Relaxed structures from a DFT study of interstitial B at the (103)[010] symmetric tilt grain boundary in C11b WSi2

They can include metastable forms and reference structures, such as a clean host or a free molecule. Learned potentials proposed many of the starting structures, and made any amorphous part.

A periodic cell (BSi54W27), relaxed in r2SCAN:
82
Lattice="9.6348 0 0 0 9.6348 0 4.8174 4.8174 11.7056" pbc="T T T"
W 6.437 0 0
W 0.029 9.634 0.038
W 3.21 9.635 0.038
Si 1.62 1.86 1.244
Si 1.62 7.775 1.244
Si 4.853 1.63 1.274
Si 8.022 1.63 1.274
Si 1.62 4.817 1.287
Si 4.843 4.817 1.286
Si 8.031 4.817 1.286
Si 4.853 8.004 1.273
Si 8.022 8.004 1.274
B 1.62 9.636 1.95
Si 3.25 3.233 2.626
Si 6.436 3.224 2.614
Si 9.623 3.233 2.627
Si 3.25 6.402 2.626
Si 6.437 6.412 2.614
Si 9.623 6.403 2.626
Si 6.436 9.635 2.612
Si 3.48 9.635 2.656
Si 9.394 9.635 2.656
W 1.619 1.591 3.862
W 4.846 1.62 3.908
W 8.028 1.62 3.908
W 1.62 4.817 3.9
W 4.836 4.818 3.91
W 8.038 4.818 3.91
W 1.619 8.044 3.862
W 4.846 8.015 3.908
W 8.028 8.015 3.908
Si 3.22 3.208 5.193
Si 6.437 3.235 5.213
Si 9.654 3.208 5.193
Si 3.22 6.426 5.193
Si 6.437 6.399 5.213
Si 9.654 6.426 5.193
Si 3.232 9.634 5.201
Si 6.437 9.634 5.206
Si 9.642 9.634 5.201
Si 4.823 4.817 6.522
Si 8.05 4.818 6.522
Si 11.254 4.817 6.515
Si 4.834 8.022 6.52
Si 8.039 8.022 6.52
Si 11.254 8.022 6.505
Si 4.833 11.248 6.52
Si 8.039 11.248 6.52
Si 11.254 11.248 6.506
W 3.224 3.212 7.803
W 9.65 3.212 7.803
W 3.224 6.422 7.803
W 6.437 6.421 7.816
W 9.65 6.422 7.803
W 3.223 9.635 7.79
W 6.436 9.634 7.803
W 9.651 9.634 7.79
W 6.437 12.849 7.816
Si 4.824 4.817 9.1
Si 8.051 4.817 9.1
Si 11.255 4.817 9.091
Si 4.825 8.031 9.085
Si 8.05 8.031 9.085
Si 11.254 8.021 9.084
Si 4.825 11.237 9.085
Si 8.05 11.237 9.085
Si 11.255 11.247 9.084
Si 6.436 6.43 10.405
Si 9.644 6.418 10.412
Si 12.863 6.418 10.412
Si 6.437 9.635 10.399
Si 9.672 9.635 10.393
Si 12.836 9.635 10.393
Si 6.436 12.84 10.405
Si 9.644 12.852 10.412
Si 12.863 12.852 10.412
W 4.817 8.044 11.698
W 8.057 8.044 11.698
W 11.255 8.034 11.696
W 4.817 11.225 11.698
W 8.057 11.225 11.698
W 11.254 11.236 11.696

A periodic cell (BSi140W70), relaxed in r2SCAN with the first 15 atoms held:
211
Lattice="8.029 -6.1993 0 8.029 6.1993 0 0 0 28.3494" pbc="T T T"
Si 8.029 -5.702 0
W 6.423 -3.681 0
W 9.635 -3.681 0
Si 4.817 -1.635 0
Si 8.029 -1.635 0
Si 11.241 -1.635 0
Si 3.212 0.497 0
Si 6.423 0.497 0
Si 9.635 0.497 0
Si 12.846 0.497 0
W 4.817 2.518 0
W 8.029 2.518 0
W 11.241 2.518 0
Si 6.423 4.564 0
Si 9.635 4.564 0
Si 8.029 -4.106 2.022
Si 3.211 -2.024 2.019
Si 6.423 -2.024 2.019
Si 9.635 -2.024 2.018
Si 12.847 -2.024 2.019
W 1.605 0.032 2.035
W 4.816 0.031 2.035
W 8.028 0.032 2.034
W 11.24 0.032 2.035
W 14.452 0.032 2.035
Si 3.212 2.093 2.022
Si 6.423 2.093 2.023
Si 9.635 2.093 2.023
Si 12.846 2.093 2.022
Si 8.029 4.175 2.019
Si 6.424 -4.511 4.049
Si 9.635 -4.511 4.049
W 4.817 -2.452 4.039
W 8.029 -2.451 4.038
W 11.241 -2.452 4.039
Si 3.21 -0.396 4.036
Si 6.423 -0.396 4.035
Si 9.635 -0.396 4.035
Si 12.848 -0.396 4.036
Si 4.817 1.688 4.05
Si 11.242 1.688 4.05
W 6.424 3.748 4.04
W 9.634 3.748 4.04
Si 8.029 5.804 4.037
Si 8.029 1.688 4.05
Si 6.423 -2.884 6.045
Si 9.635 -2.884 6.045
Si 4.817 3.315 6.048
Si 8.029 3.315 6.048
Si 11.24 3.315 6.048
W 8.029 -4.944 6.059
Si 1.604 -0.805 6.066
Si 4.814 -0.805 6.062
Si 8.029 -0.804 6.063
Si 11.244 -0.805 6.062
Si 14.453 -0.805 6.066
W 3.209 1.254 6.058
W 6.421 1.255 6.057
W 9.637 1.255 6.057
W 12.848 1.254 6.058
Si 4.818 -3.298 8.086
Si 8.029 -3.297 8.083
Si 11.24 -3.298 8.086
W 3.208 -1.238 8.074
W 6.414 -1.237 8.061
W 9.644 -1.237 8.061
W 12.85 -1.238 8.074
Si 1.602 0.824 8.068
Si 4.813 0.822 8.063
Si 8.029 0.82 8.06
Si 11.244 0.822 8.063
Si 14.455 0.824 8.068
Si 6.423 2.902 8.086
Si 9.635 2.902 8.086
W 8.029 4.964 8.075
Si 8.029 -5.786 10.102
W 6.425 -3.723 10.106
W 9.632 -3.723 10.106
Si 4.81 -1.671 10.081
Si 8.028 -1.668 10.059
Si 11.247 -1.671 10.081
Si 3.195 0.415 10.093
Si 6.413 0.404 10.078
Si 9.644 0.404 10.078
Si 12.862 0.415 10.092
W 4.812 2.467 10.1
W 8.029 2.474 10.088
W 11.245 2.467 10.1
Si 6.425 4.527 10.089
Si 9.632 4.527 10.089
W 8.029 0.006 11.993
Si 8.028 -4.161 12.143
Si 3.204 -2.075 12.127
Si 6.407 -2.071 12.11
Si 9.651 -2.071 12.11
Si 12.853 -2.075 12.127
W 1.605 -0.012 12.107
W 4.807 -0.013 12.094
W 11.251 -0.013 12.094
W 14.453 -0.012 12.106
Si 3.209 2.037 12.13
Si 6.417 2.039 12.104
Si 9.64 2.039 12.104
Si 12.848 2.037 12.13
Si 8.029 4.137 12.123
Si 6.427 -4.553 14.175
Si 9.63 -4.553 14.175
W 4.801 -2.517 14.175
W 8.029 -2.466 14.175
W 11.256 -2.517 14.175
Si 3.188 -0.461 14.175
Si 6.135 -0.47 14.175
Si 9.922 -0.47 14.175
Si 12.869 -0.461 14.175
B 8.029 -0.17 14.175
Si 4.814 1.643 14.175
Si 11.244 1.643 14.175
Si 8.029 1.794 14.175
W 6.419 3.695 14.175
W 9.639 3.696 14.175
Si 8.028 5.738 14.175
Si 8.028 -4.161 16.207
Si 3.204 -2.075 16.223
Si 6.406 -2.071 16.241
Si 9.65 -2.071 16.241
Si 12.853 -2.075 16.223
W 1.605 -0.012 16.243
W 14.453 -0.012 16.243
Si 3.209 2.037 16.22
Si 6.417 2.039 16.245
Si 9.64 2.039 16.245
Si 12.848 2.037 16.22
Si 8.029 4.136 16.227
W 4.807 -0.013 16.256
W 11.251 -0.013 16.256
W 8.029 0.006 16.357
Si 8.029 -5.786 18.247
W 6.425 -3.723 18.244
W 9.632 -3.723 18.244
W 4.812 2.467 18.249
W 11.245 2.467 18.249
Si 4.81 -1.671 18.269
Si 8.029 -1.669 18.291
Si 11.247 -1.671 18.269
Si 3.195 0.415 18.257
Si 6.413 0.404 18.272
Si 9.644 0.404 18.272
Si 12.862 0.415 18.257
W 8.029 2.474 18.262
Si 6.425 4.526 18.261
Si 9.632 4.526 18.261
Si 4.818 -3.298 20.264
Si 8.029 -3.297 20.266
Si 11.24 -3.298 20.264
W 3.208 -1.238 20.276
W 6.414 -1.237 20.289
W 9.644 -1.237 20.289
W 12.85 -1.238 20.276
Si 1.602 0.824 20.282
Si 4.813 0.822 20.287
Si 8.029 0.82 20.29
Si 11.244 0.822 20.287
Si 14.455 0.824 20.282
Si 6.423 2.902 20.264
Si 9.635 2.902 20.264
W 8.029 4.964 20.275
W 8.029 -4.944 22.291
Si 6.423 -2.883 22.305
Si 9.635 -2.883 22.305
Si 1.604 -0.805 22.283
Si 4.814 -0.804 22.288
Si 8.029 -0.804 22.286
Si 11.244 -0.804 22.288
Si 14.453 -0.804 22.283
W 3.209 1.255 22.292
W 6.421 1.255 22.292
W 9.637 1.255 22.292
W 12.848 1.254 22.292
Si 4.817 3.315 22.302
Si 8.029 3.316 22.301
Si 11.24 3.315 22.302
Si 6.424 -4.511 24.3
Si 9.635 -4.511 24.3
W 4.817 -2.452 24.311
W 8.029 -2.451 24.312
W 11.241 -2.451 24.311
Si 3.21 -0.395 24.313
Si 6.423 -0.395 24.314
Si 9.635 -0.396 24.314
Si 12.848 -0.395 24.313
Si 4.817 1.689 24.3
Si 8.029 1.688 24.299
Si 11.241 1.689 24.3
W 6.423 3.748 24.31
W 9.634 3.748 24.31
Si 8.029 5.804 24.313
Si 8.029 -4.106 26.328
Si 3.212 -2.024 26.331
Si 6.423 -2.024 26.331
Si 9.635 -2.024 26.331
Si 12.847 -2.024 26.331
W 1.605 0.032 26.315
W 4.817 0.032 26.315
W 8.028 0.032 26.315
W 11.24 0.032 26.315
W 14.452 0.032 26.314
Si 3.212 2.093 26.327
Si 6.424 2.093 26.327
Si 9.635 2.093 26.327
Si 12.847 2.093 26.327
Si 8.029 4.175 26.33

A periodic cell (BSi140W70), relaxed in r2SCAN with the first 15 atoms held:
211
Lattice="8.029 -6.1993 0 8.029 6.1993 0 0 0 28.3494" pbc="T T T"
Si 8.029 -5.702 0
W 6.423 -3.681 0
W 9.635 -3.681 0
Si 4.817 -1.635 0
Si 8.029 -1.635 0
Si 11.241 -1.635 0
Si 3.212 0.497 0
Si 6.423 0.497 0
Si 9.635 0.497 0
Si 12.846 0.497 0
W 4.817 2.518 0
W 8.029 2.518 0
W 11.241 2.518 0
Si 6.423 4.564 0
Si 9.635 4.564 0
Si 8.029 -4.111 2.022
Si 3.212 -2.028 2.019
Si 6.423 -2.028 2.019
Si 9.635 -2.028 2.019
Si 12.847 -2.028 2.019
W 1.605 0.027 2.034
W 4.817 0.027 2.035
W 8.028 0.027 2.034
W 11.241 0.027 2.034
W 14.452 0.027 2.034
Si 3.212 2.089 2.022
Si 6.423 2.089 2.022
Si 9.635 2.089 2.023
Si 12.847 2.089 2.023
Si 8.03 4.171 2.019
Si 6.424 -4.519 4.049
Si 9.635 -4.518 4.048
W 4.817 -2.459 4.039
W 8.028 -2.459 4.037
W 11.241 -2.459 4.037
Si 3.211 -0.403 4.036
Si 6.422 -0.403 4.035
Si 9.635 -0.403 4.035
Si 12.848 -0.403 4.035
Si 4.817 1.681 4.049
Si 8.029 1.681 4.049
Si 11.242 1.681 4.049
W 6.424 3.74 4.039
W 9.635 3.74 4.04
Si 8.03 5.796 4.036
Si 6.423 -2.894 6.045
Si 9.635 -2.894 6.043
Si 4.817 3.305 6.045
Si 8.029 3.305 6.048
Si 11.241 3.305 6.048
W 8.03 -4.955 6.056
Si 1.606 -0.815 6.066
Si 4.815 -0.815 6.064
Si 8.027 -0.815 6.062
Si 11.242 -0.815 6.062
Si 14.455 -0.815 6.064
W 3.21 1.244 6.056
W 6.421 1.244 6.056
W 9.635 1.244 6.055
W 12.849 1.244 6.056
Si 4.82 -3.309 8.082
Si 8.032 -3.312 8.081
Si 11.238 -3.312 8.081
W 6.417 -1.25 8.068
W 9.635 -1.252 8.06
W 12.853 -1.25 8.068
W 3.211 -1.249 8.075
Si 1.606 0.807 8.068
Si 4.812 0.81 8.064
Si 8.027 0.81 8.059
Si 11.243 0.81 8.059
Si 14.458 0.811 8.064
Si 6.42 2.89 8.082
Si 9.635 2.89 8.082
W 8.03 4.951 8.075
Si 8.032 -5.805 10.105
W 9.635 -3.753 10.098
W 6.429 -3.744 10.095
Si 4.813 -1.686 10.089
Si 8.023 -1.689 10.066
Si 11.246 -1.689 10.066
Si 3.208 0.394 10.105
Si 6.407 0.394 10.08
Si 9.635 0.388 10.071
Si 12.862 0.394 10.08
W 4.811 2.455 10.095
W 8.026 2.456 10.085
W 11.244 2.456 10.085
Si 6.427 4.513 10.089
Si 9.634 4.51 10.092
W 8.012 -0.031 12.035
W 11.258 -0.031 12.035
Si 8.028 -4.178 12.138
Si 3.212 -2.099 12.135
Si 6.427 -2.08 12.13
Si 9.635 -2.105 12.081
Si 12.842 -2.08 12.13
W 1.606 -0.042 12.118
W 4.811 -0.032 12.113
W 14.458 -0.032 12.113
Si 3.212 2.021 12.138
Si 6.394 2.03 12.082
Si 9.634 2.006 12.072
Si 12.875 2.03 12.082
Si 8.029 4.1 12.135
Si 9.634 -0.51 13.991
Si 7.921 1.577 14.055
Si 11.348 1.578 14.055
Si 6.415 -4.583 14.173
Si 9.635 -4.564 14.171
W 4.815 -2.526 14.174
W 8.038 -2.493 14.161
W 11.232 -2.493 14.161
Si 3.196 -0.505 14.17
Si 6.426 -0.469 14.175
Si 12.843 -0.469 14.175
Si 4.825 1.617 14.173
W 9.635 3.608 14.202
W 6.425 3.673 14.174
Si 8.044 5.694 14.17
B 9.635 1.159 15.028
Si 8.027 -4.15 16.206
Si 6.442 -2.056 16.209
Si 9.634 -2.058 16.189
Si 12.827 -2.056 16.209
Si 3.252 -2.047 16.213
W 1.606 -0.007 16.233
W 4.815 -0.009 16.245
W 14.454 -0.009 16.245
Si 3.213 2.049 16.206
Si 6.412 2.041 16.226
Si 12.857 2.041 16.226
Si 7.989 4.152 16.213
W 8.017 0.005 16.291
W 11.253 0.005 16.291
Si 9.635 2.304 16.522
Si 8.025 -5.77 18.243
W 6.425 -3.72 18.248
W 9.635 -3.71 18.238
Si 3.215 0.429 18.243
W 4.815 2.48 18.248
Si 4.826 -1.655 18.263
Si 8.02 -1.66 18.264
Si 11.249 -1.66 18.264
Si 6.423 0.417 18.256
Si 9.635 0.417 18.284
Si 12.846 0.418 18.256
W 8.006 2.495 18.293
W 11.264 2.495 18.293
Si 6.414 4.544 18.263
Si 9.634 4.573 18.284
Si 4.84 -3.276 20.284
Si 8.031 -3.286 20.259
Si 11.239 -3.286 20.259
W 3.213 -1.222 20.278
W 6.422 -1.224 20.283
W 9.635 -1.221 20.277
W 12.848 -1.224 20.283
Si 1.606 0.839 20.277
Si 4.816 0.834 20.282
Si 8.023 0.835 20.298
Si 11.247 0.835 20.298
Si 14.454 0.835 20.282
Si 6.4 2.923 20.284
Si 9.635 2.919 20.285
W 8.027 4.978 20.278
W 8.03 -4.934 22.291
Si 6.428 -2.873 22.308
Si 9.635 -2.874 22.302
Si 1.606 -0.793 22.284
Si 4.817 -0.792 22.288
Si 8.029 -0.794 22.288
Si 11.24 -0.795 22.288
Si 14.452 -0.792 22.288
W 3.21 1.266 22.291
W 6.42 1.265 22.297
W 9.635 1.265 22.295
W 12.849 1.265 22.297
Si 4.812 3.327 22.308
Si 8.027 3.327 22.307
Si 11.243 3.328 22.307
Si 6.426 -4.504 24.302
Si 9.635 -4.503 24.3
W 4.818 -2.444 24.312
W 8.03 -2.444 24.312
W 11.239 -2.444 24.312
Si 3.211 -0.388 24.313
Si 6.423 -0.388 24.316
Si 9.635 -0.388 24.317
Si 12.847 -0.388 24.315
Si 4.815 1.696 24.302
Si 8.028 1.697 24.303
Si 11.242 1.697 24.303
W 6.423 3.756 24.312
W 9.635 3.756 24.31
Si 8.03 5.811 24.313
Si 8.029 -4.102 26.328
Si 3.212 -2.019 26.332
Si 6.424 -2.019 26.332
Si 9.635 -2.02 26.333
Si 12.846 -2.019 26.332
W 1.605 0.036 26.314
W 4.816 0.036 26.315
W 8.028 0.036 26.314
W 11.24 0.036 26.315
W 14.452 0.036 26.315
Si 3.211 2.097 26.328
Si 6.423 2.097 26.328
Si 9.635 2.098 26.328
Si 12.847 2.097 26.328
Si 8.029 4.18 26.332

A periodic cell (BSi140W70), relaxed in r2SCAN with the first 15 atoms held:
211
Lattice="8.029 -6.1993 0 8.029 6.1993 0 0 0 28.3494" pbc="T T T"
Si 8.029 -5.702 0
W 6.423 -3.681 0
W 9.635 -3.681 0
Si 4.817 -1.635 0
Si 8.029 -1.635 0
Si 11.241 -1.635 0
Si 3.212 0.497 0
Si 6.423 0.497 0
Si 9.635 0.497 0
Si 12.846 0.497 0
W 4.817 2.518 0
W 8.029 2.518 0
W 11.241 2.518 0
Si 6.423 4.564 0
Si 9.635 4.564 0
Si 8.029 -4.111 2.027
Si 3.212 -2.027 2.024
Si 6.423 -2.027 2.024
Si 9.635 -2.027 2.024
Si 12.846 -2.028 2.024
W 1.605 0.027 2.039
W 4.816 0.027 2.039
W 8.028 0.027 2.039
W 11.24 0.027 2.039
W 14.451 0.027 2.039
Si 3.211 2.088 2.028
Si 6.423 2.088 2.027
Si 9.635 2.088 2.027
Si 12.846 2.088 2.027
Si 8.029 4.172 2.024
W 4.817 -2.459 4.046
W 8.029 -2.459 4.046
W 11.24 -2.459 4.046
Si 3.211 -0.402 4.043
Si 6.423 -0.402 4.043
Si 9.635 -0.402 4.043
Si 12.846 -0.402 4.043
W 6.423 3.741 4.045
W 9.635 3.741 4.046
Si 8.029 5.797 4.043
Si 6.423 -4.518 4.056
Si 9.635 -4.518 4.056
Si 4.817 1.681 4.056
Si 8.029 1.681 4.056
Si 11.241 1.681 4.056
W 8.029 -4.955 6.066
Si 6.423 -2.894 6.055
Si 9.634 -2.894 6.055
Si 1.606 -0.815 6.073
Si 4.817 -0.815 6.073
Si 8.028 -0.815 6.073
Si 11.24 -0.814 6.073
Si 14.452 -0.814 6.073
W 3.211 1.245 6.067
W 6.423 1.245 6.067
W 9.635 1.244 6.067
W 12.846 1.244 6.067
Si 4.817 3.306 6.055
Si 8.029 3.306 6.055
Si 11.241 3.305 6.055
Si 4.817 -3.311 8.096
Si 8.027 -3.311 8.095
Si 11.24 -3.31 8.094
W 3.212 -1.249 8.081
W 6.422 -1.249 8.081
W 9.634 -1.249 8.081
W 12.846 -1.25 8.083
Si 1.606 0.81 8.075
Si 4.817 0.809 8.075
Si 8.029 0.81 8.075
Si 11.24 0.809 8.076
Si 14.452 0.809 8.076
Si 6.424 2.889 8.094
Si 9.636 2.889 8.095
W 8.03 4.95 8.081
Si 8.031 -5.805 10.104
W 6.422 -3.748 10.109
W 9.633 -3.744 10.106
Si 4.817 -1.688 10.094
Si 8.024 -1.687 10.092
Si 11.238 -1.686 10.092
Si 3.212 0.394 10.104
Si 6.423 0.394 10.105
Si 9.632 0.395 10.104
Si 12.846 0.395 10.104
W 4.817 2.456 10.107
W 8.03 2.455 10.106
W 11.242 2.452 10.109
Si 6.425 4.513 10.092
Si 9.638 4.513 10.092
Si 8.029 -4.178 12.128
Si 3.214 -2.092 12.131
Si 6.421 -2.092 12.131
Si 9.619 -2.083 12.119
Si 12.846 -2.087 12.116
W 1.612 -0.031 12.103
W 4.818 -0.032 12.106
W 8.023 -0.031 12.103
W 11.237 -0.031 12.112
W 14.456 -0.031 12.112
Si 3.209 2.021 12.123
Si 6.424 2.021 12.123
Si 9.634 2.021 12.128
Si 12.846 2.022 12.129
Si 8.044 4.116 12.119
Si 12.846 -0.472 14.139
Si 4.817 1.598 14.147
Si 6.423 -4.596 14.17
Si 9.624 -4.59 14.155
W 4.817 -2.524 14.18
W 8.025 -2.521 14.17
W 11.228 -2.523 14.159
Si 3.21 -0.488 14.159
Si 6.423 -0.488 14.159
Si 9.64 -0.481 14.165
Si 8.04 1.61 14.155
Si 11.241 1.604 14.17
W 6.436 3.677 14.159
W 9.639 3.678 14.17
Si 8.023 5.719 14.165
Si 12.846 -2.25 15.996
Si 8.006 -4.184 16.192
Si 3.209 -2.077 16.193
Si 6.425 -2.077 16.193
Si 9.612 -2.097 16.172
W 1.591 -0.023 16.234
W 4.817 -0.017 16.238
W 8.044 -0.023 16.234
Si 3.185 2.002 16.186
Si 6.449 2.003 16.186
Si 9.657 2.016 16.192
Si 12.846 2.038 16.201
Si 8.051 4.102 16.172
W 11.273 -0.054 16.29
W 14.42 -0.053 16.29
B 12.846 -1.266 17.729
Si 8.036 -5.779 18.239
W 6.435 -3.718 18.243
W 9.62 -3.744 18.233
Si 4.817 -1.662 18.244
Si 8.011 -1.659 18.248
Si 3.217 0.419 18.233
Si 6.417 0.419 18.233
Si 9.627 0.42 18.239
W 4.817 2.51 18.215
W 8.043 2.455 18.233
W 11.229 2.482 18.242
Si 9.653 4.54 18.248
Si 10.986 -1.704 18.282
Si 6.678 4.496 18.282
Si 12.846 0.627 18.359
W 12.846 -1.225 20.22
Si 4.818 -3.272 20.269
Si 8.024 -3.291 20.262
Si 11.233 -3.301 20.257
W 3.212 -1.229 20.263
W 6.423 -1.229 20.263
W 9.621 -1.228 20.28
Si 1.609 0.826 20.276
Si 4.817 0.826 20.264
Si 8.026 0.826 20.276
Si 11.218 0.835 20.297
Si 14.475 0.835 20.297
Si 6.431 2.898 20.257
Si 9.64 2.908 20.262
W 8.043 4.971 20.28
W 8.034 -4.94 22.282
Si 6.424 -2.877 22.302
Si 9.631 -2.877 22.305
Si 1.621 -0.792 22.292
Si 4.818 -0.795 22.279
Si 8.014 -0.792 22.292
Si 11.244 -0.802 22.274
Si 14.449 -0.802 22.274
W 3.216 1.266 22.273
W 6.419 1.266 22.273
W 9.63 1.259 22.282
W 12.847 1.255 22.276
Si 4.817 3.329 22.295
Si 8.033 3.322 22.305
Si 11.24 3.322 22.302
Si 6.423 -4.505 24.297
Si 9.637 -4.505 24.299
W 4.818 -2.448 24.3
W 8.028 -2.447 24.303
W 11.242 -2.445 24.297
Si 3.215 -0.388 24.312
Si 6.421 -0.388 24.312
Si 9.636 -0.391 24.31
Si 12.847 -0.388 24.31
Si 4.818 1.696 24.296
Si 8.027 1.695 24.299
Si 11.241 1.694 24.298
W 6.422 3.754 24.297
W 9.637 3.753 24.303
Si 8.029 5.809 24.31
Si 8.029 -4.103 26.328
Si 3.213 -2.019 26.332
Si 6.423 -2.019 26.332
Si 9.635 -2.018 26.331
Si 12.847 -2.018 26.33
W 1.607 0.035 26.305
W 4.817 0.035 26.304
W 8.028 0.035 26.305
W 11.241 0.034 26.304
W 14.452 0.034 26.304
Si 3.212 2.097 26.328
Si 6.423 2.097 26.328
Si 9.635 2.096 26.328
Si 12.847 2.096 26.327
Si 8.03 4.181 26.331

A periodic cell (BSi140W70), relaxed in r2SCAN with the first 15 atoms held:
211
Lattice="8.029 -6.1993 0 8.029 6.1993 0 0 0 28.3494" pbc="T T T"
Si 8.029 -5.702 0
W 6.423 -3.681 0
W 9.635 -3.681 0
Si 4.817 -1.635 0
Si 8.029 -1.635 0
Si 11.241 -1.635 0
Si 3.212 0.497 0
Si 6.423 0.497 0
Si 9.635 0.497 0
Si 12.846 0.497 0
W 4.817 2.518 0
W 8.029 2.518 0
W 11.241 2.518 0
Si 6.423 4.564 0
Si 9.635 4.564 0
Si 8.029 -4.11 2.027
Si 3.212 -2.027 2.023
Si 6.423 -2.026 2.023
Si 9.635 -2.026 2.023
Si 12.846 -2.027 2.023
W 1.605 0.028 2.039
W 4.817 0.028 2.039
W 8.028 0.028 2.038
W 11.239 0.028 2.039
W 14.451 0.028 2.039
Si 3.212 2.089 2.027
Si 6.423 2.09 2.026
Si 9.635 2.09 2.026
Si 12.846 2.089 2.027
Si 8.029 4.173 2.023
W 4.817 -2.457 4.045
W 8.029 -2.457 4.045
W 11.24 -2.457 4.045
Si 3.212 -0.4 4.042
Si 6.423 -0.4 4.042
Si 9.634 -0.4 4.042
Si 12.846 -0.4 4.042
W 6.423 3.743 4.045
W 9.635 3.743 4.045
Si 8.029 5.799 4.042
Si 6.423 -4.516 4.056
Si 9.635 -4.516 4.056
Si 4.818 1.683 4.056
Si 8.029 1.683 4.055
Si 11.241 1.683 4.056
W 8.029 -4.952 6.066
Si 6.423 -2.891 6.054
Si 9.634 -2.891 6.054
Si 1.606 -0.812 6.072
Si 4.818 -0.812 6.072
Si 8.029 -0.812 6.073
Si 11.24 -0.812 6.072
Si 14.452 -0.812 6.072
W 3.211 1.247 6.066
W 6.423 1.247 6.066
W 9.634 1.247 6.066
W 12.846 1.247 6.066
Si 4.817 3.308 6.054
Si 8.029 3.308 6.053
Si 11.24 3.308 6.054
Si 4.817 -3.307 8.094
Si 8.029 -3.307 8.094
Si 11.241 -3.307 8.094
W 3.211 -1.246 8.08
W 6.423 -1.246 8.082
W 9.634 -1.246 8.082
W 12.846 -1.246 8.08
Si 1.605 0.814 8.073
Si 4.818 0.812 8.074
Si 8.029 0.812 8.075
Si 11.239 0.812 8.074
Si 14.452 0.814 8.073
Si 6.424 2.892 8.093
Si 9.633 2.892 8.093
W 8.029 4.954 8.08
Si 8.029 -5.8 10.1
W 6.424 -3.74 10.109
W 9.633 -3.74 10.109
Si 4.818 -1.683 10.093
Si 8.028 -1.681 10.095
Si 11.239 -1.683 10.093
Si 3.21 0.397 10.1
Si 6.423 0.397 10.105
Si 9.634 0.397 10.105
Si 12.847 0.397 10.099
W 4.819 2.458 10.106
W 8.029 2.456 10.109
W 11.238 2.458 10.106
Si 6.425 4.516 10.089
Si 9.632 4.516 10.089
Si 8.028 -4.166 12.128
Si 3.197 -2.078 12.12
Si 6.427 -2.087 12.135
Si 9.631 -2.087 12.135
Si 12.86 -2.078 12.12
W 1.602 -0.023 12.099
W 4.815 -0.027 12.103
W 8.029 -0.026 12.116
W 11.242 -0.027 12.103
W 14.456 -0.023 12.098
Si 3.222 2.027 12.111
Si 6.422 2.024 12.13
Si 9.634 2.024 12.13
Si 12.835 2.027 12.111
Si 8.029 4.109 12.127
Si 6.389 -4.591 14.129
Si 9.668 -4.591 14.129
Si 8.028 5.698 14.143
W 4.805 -2.522 14.156
W 8.029 -2.518 14.214
W 11.253 -2.522 14.156
Si 3.2 -0.484 14.156
Si 6.41 -0.472 14.15
Si 9.646 -0.472 14.15
Si 12.857 -0.484 14.156
Si 4.823 1.61 14.162
Si 8.029 1.613 14.177
Si 11.234 1.61 14.162
W 6.424 3.679 14.175
W 9.633 3.679 14.176
Si 8.029 -4.418 16.024
Si 3.196 -2.103 16.197
Si 6.181 -2.053 16.157
Si 9.876 -2.053 16.158
Si 12.861 -2.103 16.197
W 1.622 -0.042 16.24
W 4.808 -0.015 16.248
W 11.25 -0.015 16.249
W 14.435 -0.042 16.24
Si 3.22 2.008 16.195
Si 6.433 2.007 16.2
Si 9.625 2.007 16.2
Si 12.838 2.008 16.195
Si 8.029 4.099 16.2
W 8.029 -0.078 16.267
B 8.029 -2.554 16.738
Si 8.029 -5.81 18.231
W 6.449 -3.712 18.204
W 9.608 -3.712 18.204
Si 3.195 0.408 18.244
Si 6.396 0.426 18.243
Si 9.661 0.425 18.243
Si 12.863 0.408 18.244
W 4.804 2.463 18.238
W 8.029 2.456 18.234
W 11.254 2.464 18.238
Si 4.798 -1.666 18.27
Si 11.26 -1.666 18.27
Si 6.421 4.512 18.251
Si 9.636 4.512 18.251
Si 8.029 -1.507 18.442
Si 4.826 -3.297 20.247
Si 11.232 -3.297 20.247
Si 8.029 -3.295 20.267
W 3.208 -1.234 20.267
W 6.41 -1.228 20.28
W 9.648 -1.228 20.28
W 12.85 -1.234 20.267
Si 1.607 0.823 20.269
Si 4.809 0.83 20.279
Si 8.029 0.843 20.291
Si 11.249 0.83 20.279
Si 14.451 0.823 20.269
Si 6.42 2.904 20.253
Si 9.639 2.904 20.253
W 8.029 4.966 20.257
W 8.029 -4.938 22.272
Si 6.419 -2.877 22.304
Si 9.639 -2.877 22.304
Si 1.603 -0.801 22.277
Si 4.803 -0.794 22.291
Si 8.029 -0.795 22.291
Si 11.255 -0.794 22.291
Si 14.455 -0.801 22.277
W 3.206 1.26 22.279
W 6.421 1.257 22.28
W 9.638 1.257 22.28
W 12.852 1.26 22.279
Si 4.816 3.319 22.296
Si 8.029 3.321 22.296
Si 11.242 3.319 22.296
Si 6.425 -4.506 24.297
Si 9.634 -4.506 24.297
W 4.817 -2.448 24.304
W 8.029 -2.448 24.301
W 11.242 -2.448 24.304
Si 3.208 -0.39 24.311
Si 6.422 -0.39 24.312
Si 9.637 -0.39 24.312
Si 12.85 -0.39 24.311
Si 4.816 1.694 24.297
Si 8.029 1.693 24.295
Si 11.243 1.694 24.297
W 6.424 3.751 24.301
W 9.635 3.751 24.301
Si 8.029 5.809 24.308
Si 8.029 -4.104 26.327
Si 3.211 -2.02 26.33
Si 6.423 -2.019 26.331
Si 9.636 -2.019 26.331
Si 12.848 -2.02 26.33
W 1.605 0.034 26.307
W 4.816 0.034 26.307
W 8.029 0.034 26.306
W 11.242 0.034 26.307
W 14.453 0.034 26.306
Si 3.212 2.096 26.327
Si 6.424 2.096 26.326
Si 9.635 2.096 26.326
Si 12.847 2.096 26.327
Si 8.029 4.179 26.329
